Relaxed structures from a DFT study of an ordered monolayer of the phosphonic acid C12H27O3P (R-PO(OH)2 → RPO3H* + H*, R = dodecyl, H* on a surface anion) on bare wurtzite ZnO(10-10)

They can include metastable forms, forms that only their symmetry keeps from distorting, and reference structures, such as a clean host or a free molecule. Many lattices were held, and may come from another functional. Learned potentials proposed many of the starting structures, and made any amorphous part.

A slab (40 O and 40 Zn atoms), relaxed in rev-vdW-DF2 with the first 40 atoms held:
80
Lattice="3.2257 10.3924 0 -6.4513 5.1962 0 0 0 48" pbc="T T F"
O -1.615 1.972 1
O -4.84 7.168 1
O -1.615 7.168 1
O 1.611 7.168 1
O -1.615 12.364 1
Zn -4.844 5.359 1.344
Zn -1.618 5.359 1.344
Zn 1.607 5.359 1.344
Zn -1.618 10.555 1.344
Zn 1.607 10.555 1.344
Zn -0.001 2.578 1.815
Zn -3.227 7.774 1.815
Zn -0.001 7.774 1.815
Zn -3.227 12.97 1.815
Zn -0.001 12.97 1.815
O -3.231 4.541 1.964
O -0.005 4.541 1.964
O -3.231 9.737 1.964
O -0.005 9.737 1.964
O -3.231 14.933 1.964
O 0.003 1.941 3.765
O -3.223 7.137 3.765
O 0.003 7.137 3.765
O -3.223 12.333 3.765
O 0.003 12.333 3.765
Zn -3.227 5.179 3.878
Zn -0.001 5.179 3.878
Zn -3.227 10.376 3.878
Zn -0.001 10.376 3.878
Zn -3.227 15.572 3.878
Zn -1.61 2.556 4.675
Zn -4.836 7.752 4.675
Zn -1.61 7.752 4.675
Zn 1.616 7.752 4.675
Zn -1.61 12.948 4.675
O -4.839 4.53 4.758
O -1.613 4.53 4.758
O -4.839 9.726 4.758
O -1.613 9.726 4.758
O 1.612 9.726 4.758
O -1.615 1.934 6.588
O -4.839 7.129 6.586
O -1.615 7.129 6.587
O 1.613 7.129 6.586
O -1.615 12.325 6.587
Zn -4.837 5.142 6.674
Zn -1.612 5.142 6.672
Zn -4.837 10.338 6.674
Zn -1.612 10.338 6.672
Zn 1.612 10.339 6.675
Zn 0 2.568 7.513
Zn -3.227 7.763 7.516
Zn -0.001 7.761 7.513
Zn -3.227 12.957 7.518
Zn -0.002 12.961 7.513
O -3.224 4.541 7.632
O 0.001 4.541 7.63
O -3.225 9.736 7.631
O -0.001 9.733 7.63
O -3.225 14.93 7.628
O -0.002 1.932 9.445
O -3.228 7.135 9.449
O -0.004 7.13 9.447
O -0.008 12.327 9.445
O -3.23 12.326 9.45
Zn -3.225 5.163 9.605
Zn -0.002 5.158 9.604
Zn -3.227 10.353 9.603
Zn -0.006 10.356 9.601
Zn -3.226 15.548 9.599
Zn -1.617 2.742 10.119
Zn -4.844 7.943 10.128
Zn -1.614 7.947 10.129
Zn 1.608 7.943 10.127
Zn -1.617 13.143 10.129
O -4.839 4.577 10.476
O -1.614 4.567 10.472
O -4.84 9.769 10.476
O -1.616 9.772 10.481
O 1.61 9.769 10.468

A slab (24 C, 54 H, 46 O, 2 P and 40 Zn atoms), relaxed in rev-vdW-DF2 with the first 40 atoms held:
166
Lattice="-12.9026 5.1962 0 -3.2257 -5.1962 0 0 0 48" pbc="T T F"
O -8.066 -3.225 1
O -4.84 -3.225 1
O -14.517 1.971 1
O -11.291 1.972 1
O -8.066 1.972 1
Zn -14.521 0.163 1.344
Zn -11.295 0.163 1.344
Zn -8.07 0.163 1.344
Zn -4.844 0.163 1.344
Zn -1.618 0.163 1.344
Zn -6.453 -2.618 1.815
Zn -3.227 -2.618 1.815
Zn -12.904 2.578 1.815
Zn -9.678 2.578 1.815
Zn -6.453 2.578 1.815
O -12.908 -0.656 1.964
O -9.682 -0.656 1.964
O -6.457 -0.656 1.964
O -3.231 -0.656 1.964
O -12.908 4.541 1.964
O -6.449 -3.256 3.765
O -3.223 -3.256 3.765
O -12.9 1.941 3.765
O -9.674 1.941 3.765
O -6.449 1.941 3.765
Zn -12.903 -0.017 3.878
Zn -9.678 -0.017 3.878
Zn -6.452 -0.017 3.878
Zn -3.227 -0.017 3.878
Zn -12.903 5.179 3.878
Zn -8.061 -2.64 4.675
Zn -4.836 -2.64 4.675
Zn -14.513 2.556 4.675
Zn -11.287 2.556 4.675
Zn -8.061 2.556 4.675
O -11.29 -0.666 4.758
O -8.065 -0.666 4.758
O -4.839 -0.666 4.758
O -1.613 -0.666 4.758
O -11.29 4.53 4.758
O -4.826 -3.249 6.602
Zn -11.286 -0.034 6.646
O -14.495 1.944 6.582
O -11.254 1.944 6.591
O -4.857 1.934 6.58
O -8.071 1.954 6.595
Zn -4.833 -0.054 6.658
Zn -14.498 -0.039 6.653
Zn -8.072 -0.023 6.656
Zn -1.633 -0.044 6.665
Zn -6.47 -2.675 7.532
Zn -12.876 2.561 7.547
Zn -6.461 2.593 7.54
Zn -3.187 -2.637 7.555
O -12.888 -0.685 7.6
O -6.463 -0.683 7.599
Zn -9.666 2.521 7.635
O -12.895 4.546 7.576
O -3.241 -0.65 7.655
O -9.677 -0.616 7.655
Zn -6.371 0.023 9.437
O -12.843 1.933 9.406
O -6.439 1.984 9.411
O -6.471 -3.282 9.455
O -3.183 -3.286 9.466
Zn -0.1 -0.073 9.476
Zn -12.8 -0.038 9.462
Zn -3.214 -0.085 9.642
Zn -9.797 -0.031 9.564
O -9.651 1.951 9.568
Zn -4.819 -2.543 10.111
O -14.501 -0.652 10.348
Zn -8.057 -2.637 10.399
O -8.047 -0.62 10.394
Zn -14.454 2.579 10.447
O -4.893 -0.69 10.513
O -1.604 -0.709 10.458
Zn -11.288 2.54 10.486
O -11.323 -0.7 10.577
Zn -8.007 2.55 10.551
H -14.488 -0.161 11.216
H -7.975 -0.204 11.293
H -5.335 -0.455 12.024
H -11.863 -0.364 12.049
O -14.208 1.419 12.034
O -7.538 1.481 12.169
O -8.262 -3.038 12.255
O -11.781 2.286 12.335
H -13.498 4.174 12.825
O -5.764 -0.19 12.93
O -12.38 -0.12 12.917
P -6.17 1.342 12.891
P -12.897 1.378 12.865
H -4.225 -3.968 13.429
H -9.228 -1.281 13.755
H -2.476 0.345 13.843
C -0.653 -0.837 13.91
H -2.268 -2.259 14.146
C -1.412 0.474 14.128
H -10.881 -1.6 14.286
H -12.509 4.479 14.257
C -13.324 1.866 14.543
C -1.282 -2.053 14.601
C -9.823 -1.755 14.558
C -6.287 1.934 14.583
H -4.594 -2.106 14.903
H -9.218 0.877 14.868
H -13.851 1.014 15.007
H -5.301 1.742 15.041
H -7.037 1.359 15.148
H -12.379 2.011 15.092
H -10.856 0.593 15.43
H -6.151 -2.717 15.451
C -4.536 -4.166 15.55
C -5.067 -2.739 15.679
H -1.467 -1.832 15.668
C -9.797 0.472 15.721
H -3.469 -4.177 15.859
C -9.508 -1.023 15.861
H -9.186 3.181 15.953
H -8.444 -1.178 16.124
H -4.588 -0.111 16.297
H -1.838 0.371 16.266
H -10.865 2.897 16.402
H -10.098 -1.445 16.697
H -6.228 -0.491 16.835
C -9.824 2.786 16.767
H -12.469 0.284 16.957
C -9.521 1.302 16.974
C -4.811 -2.113 17.051
C -5.159 -0.627 17.094
H -3.74 -2.238 17.31
H -14.181 0.013 17.286
H -8.463 1.18 17.281
H -7.855 -3.171 17.588
C -13.17 -0.072 17.734
H -5.377 -2.659 17.831
H -10.125 0.913 17.817
H -12.694 2.644 17.789
C -9.654 3.651 18.016
H -14.405 2.368 18.143
H -6.255 1.696 18.2
H -11.849 -1.652 18.408
C -4.868 0.051 18.433
C -5.179 1.547 18.423
C -13.39 2.311 18.585
H -12.849 5.066 18.581
H -3.802 -0.098 18.69
H -10.325 3.282 18.816
H -7.875 -0.934 18.858
H -1.674 -0.357 18.914
C -13.083 0.856 18.945
H -5.446 -0.444 19.237
C -0.665 -0.464 19.347
H -12.07 0.792 19.388
H -9.481 -1.287 19.53
C -8.056 -2.929 19.725
C -8.399 -1.44 19.686
H -13.784 0.513 19.729
C -13.302 3.284 19.761
H -6.976 -3.058 19.931
H -0.594 0.228 20.201
H -12.3 3.207 20.223
H -14.023 2.979 20.542
H -8.12 -0.93 20.621
H -5.361 1.783 20.565

A slab (24 C, 54 H, 46 O, 2 P and 40 Zn atoms), relaxed in rev-vdW-DF2 with the first 40 atoms held:
166
Lattice="3.2257 10.3924 0 -6.4513 5.1962 0 0 0 48" pbc="T T F"
O -1.615 1.972 1
O -4.84 7.168 1
O -1.615 7.168 1
O 1.611 7.168 1
O -1.615 12.364 1
Zn -4.844 5.359 1.344
Zn -1.618 5.359 1.344
Zn 1.607 5.359 1.344
Zn -1.618 10.555 1.344
Zn 1.607 10.555 1.344
Zn -0.001 2.578 1.815
Zn -3.227 7.774 1.815
Zn -0.001 7.774 1.815
Zn -3.227 12.97 1.815
Zn -0.001 12.97 1.815
O -3.231 4.541 1.964
O -0.005 4.541 1.964
O -3.231 9.737 1.964
O -0.005 9.737 1.964
O -3.231 14.933 1.964
O 0.003 1.941 3.765
O -3.223 7.137 3.765
O 0.003 7.137 3.765
O -3.223 12.333 3.765
O 0.003 12.333 3.765
Zn -3.227 5.179 3.878
Zn -0.001 5.179 3.878
Zn -3.227 10.376 3.878
Zn -0.001 10.376 3.878
Zn -3.227 15.572 3.878
Zn -1.61 2.556 4.675
Zn -4.836 7.752 4.675
Zn -1.61 7.752 4.675
Zn 1.616 7.752 4.675
Zn -1.61 12.948 4.675
O -4.839 4.53 4.758
O -1.613 4.53 4.758
O -4.839 9.726 4.758
O -1.613 9.726 4.758
O 1.612 9.726 4.758
O -1.585 1.938 6.592
Zn -4.863 5.179 6.646
O -1.629 7.137 6.579
O 1.611 7.145 6.625
O -4.866 7.157 6.593
Zn -1.613 10.35 6.647
O -1.603 12.331 6.582
Zn 1.582 5.15 6.665
Zn -1.608 5.156 6.651
Zn 1.632 10.348 6.651
Zn 0.018 12.943 7.541
Zn 0 2.565 7.631
O -3.242 4.532 7.569
Zn -0.04 7.71 7.576
Zn -3.243 7.761 7.558
O 0.005 9.7 7.58
O -3.227 9.752 7.59
Zn -3.191 12.93 7.569
O -3.221 14.919 7.642
O -0.026 4.559 7.661
Zn -3.232 5.18 9.416
O -3.224 7.136 9.41
Zn 0.069 10.387 9.423
O 0.027 12.349 9.416
O 0.003 1.947 9.527
O -0.081 7.112 9.524
Zn -3.331 10.298 9.5
Zn 3.182 10.377 9.536
O -3.164 12.301 9.502
Zn 0.017 5.102 9.62
Zn 1.61 7.803 10.106
O -4.844 4.445 10.426
O -1.588 9.737 10.351
O 1.596 9.673 10.438
Zn -1.608 2.527 10.494
O -1.685 4.528 10.478
Zn -1.676 7.715 10.534
O -4.845 9.69 10.474
Zn -1.544 12.856 10.535
Zn -4.804 7.782 10.558
H -4.759 5.04 11.254
H -1.572 10.152 11.254
H -1.937 4.795 11.493
H 1.082 9.885 11.867
O -4.544 6.465 11.986
O -1.212 11.812 12.153
O -1.949 2.08 12.337
O -2.308 7.665 12.347
O 0.556 10.059 12.745
O -2.522 5.136 12.768
P -3.207 6.497 12.842
P 0.151 11.587 12.876
H -5.438 8.003 13.749
H -2.805 12.601 14.026
H -3.938 3.5 14.455
C -3.755 6.867 14.524
C -4.754 8.034 14.615
H -4.214 8.997 14.557
C -0.047 11.827 14.642
H -4.238 5.936 14.876
H 1.247 8.279 14.946
H -0.441 10.878 15.043
H 0.982 11.94 15.025
H -0.821 3.868 15.064
C -2.434 12.687 15.063
C -0.935 13.003 15.072
H -2.869 7.029 15.16
H -3.115 14.724 15.371
H -2.594 11.694 15.529
C -3.242 13.726 15.838
H 0.358 1.775 15.92
C 0.856 2.766 15.89
C 1.718 8.212 15.945
C -0.214 3.853 15.99
H 0.268 4.849 16.049
H -0.952 8.977 15.991
H -0.649 13.265 16.106
H 1.588 7.164 16.282
H -2.739 4.857 16.431
H 1.203 10.197 16.623
H -4.942 7.998 16.782
C 1.002 9.149 16.917
H -2.82 13.812 16.859
C -0.509 8.933 17.007
H -3.149 9.834 16.988
H -1.634 2.664 17.099
C -1.128 3.646 17.2
C -2.188 4.73 17.38
H -0.714 7.909 17.377
H -4.831 5.479 17.609
H -1.697 5.704 17.578
H -0.962 10.976 17.561
H 1.446 9.035 17.925
C -1.196 9.952 17.917
H 1.107 5.47 18.006
C -2.712 9.786 18.005
H -0.518 3.567 18.119
H -3.586 3.394 18.341
H -2.946 8.772 18.387
C -3.178 4.413 18.502
H -3.18 11.843 18.495
C -4.343 5.396 18.599
H -0.577 0.869 18.721
H -3.958 6.409 18.832
H -0.763 9.881 18.933
C -3.387 10.831 18.896
C 1.553 5.434 19.016
H 1.355 4.415 19.4
H -2.541 14.371 19.396
H -2.643 4.368 19.47
H 1.032 7.486 19.538
C -5.389 4.993 19.638
C -0.117 0.766 19.722
H 0.4 11.88 19.846
C 0.866 6.463 19.913
H -2.93 10.804 19.904
H 0.257 1.775 19.988
H -0.223 6.296 19.959
H 1.642 9.744 20.439
H -4.91 4.907 20.633
C 2.036 10.737 20.727
C 0.887 11.739 20.825
H 1.256 6.42 20.943
H -1.974 2.334 21.154
H 0.116 11.411 21.539
H 2.5 10.601 21.721

A slab (40 O and 40 Zn atoms), relaxed in rev-vdW-DF2 with the first 40 atoms held:
80
Lattice="-12.9026 5.1962 0 -3.2257 -5.1962 0 0 0 48" pbc="T T F"
O -8.066 -3.225 1
O -4.84 -3.225 1
O -14.517 1.971 1
O -11.291 1.972 1
O -8.066 1.972 1
Zn -14.521 0.163 1.344
Zn -11.295 0.163 1.344
Zn -8.07 0.163 1.344
Zn -4.844 0.163 1.344
Zn -1.618 0.163 1.344
Zn -6.453 -2.618 1.815
Zn -3.227 -2.618 1.815
Zn -12.904 2.578 1.815
Zn -9.678 2.578 1.815
Zn -6.453 2.578 1.815
O -12.908 -0.656 1.964
O -9.682 -0.656 1.964
O -6.457 -0.656 1.964
O -3.231 -0.656 1.964
O -12.908 4.541 1.964
O -6.449 -3.256 3.765
O -3.223 -3.256 3.765
O -12.9 1.941 3.765
O -9.674 1.941 3.765
O -6.449 1.941 3.765
Zn -12.903 -0.017 3.878
Zn -9.678 -0.017 3.878
Zn -6.452 -0.017 3.878
Zn -3.227 -0.017 3.878
Zn -12.903 5.179 3.878
Zn -8.061 -2.64 4.675
Zn -4.836 -2.64 4.675
Zn -14.513 2.556 4.675
Zn -11.287 2.556 4.675
Zn -8.061 2.556 4.675
O -11.29 -0.666 4.758
O -8.065 -0.666 4.758
O -4.839 -0.666 4.758
O -1.613 -0.666 4.758
O -11.29 4.53 4.758
O -4.84 -3.261 6.586
O -14.518 1.934 6.586
O -11.293 1.934 6.586
O -8.066 1.936 6.586
O -4.841 1.935 6.586
Zn -14.518 -0.054 6.674
Zn -11.294 -0.054 6.674
Zn -8.067 -0.052 6.673
Zn -4.841 -0.053 6.674
Zn -1.616 -0.053 6.674
Zn -6.453 -2.628 7.514
Zn -3.227 -2.629 7.515
Zn -12.905 2.566 7.515
Zn -9.68 2.565 7.514
Zn -6.453 2.57 7.514
O -12.905 -0.655 7.633
O -9.68 -0.652 7.633
O -6.455 -0.653 7.632
O -3.228 -0.653 7.634
O -12.905 4.542 7.633
O -6.456 -3.257 9.447
O -3.23 -3.259 9.448
O -12.907 1.938 9.449
O -9.682 1.936 9.447
O -6.454 1.94 9.447
Zn -12.905 -0.036 9.606
Zn -9.684 -0.037 9.608
Zn -6.454 -0.034 9.605
Zn -3.229 -0.034 9.608
Zn -12.907 5.159 9.606
Zn -8.068 -2.442 10.13
Zn -4.843 -2.444 10.128
Zn -1.618 -2.447 10.132
Zn -8.069 2.747 10.13
Zn -11.294 2.751 10.13
O -14.519 -0.621 10.482
O -11.295 -0.625 10.485
O -8.067 -0.618 10.483
O -4.843 -0.619 10.482
O -1.617 -0.621 10.484
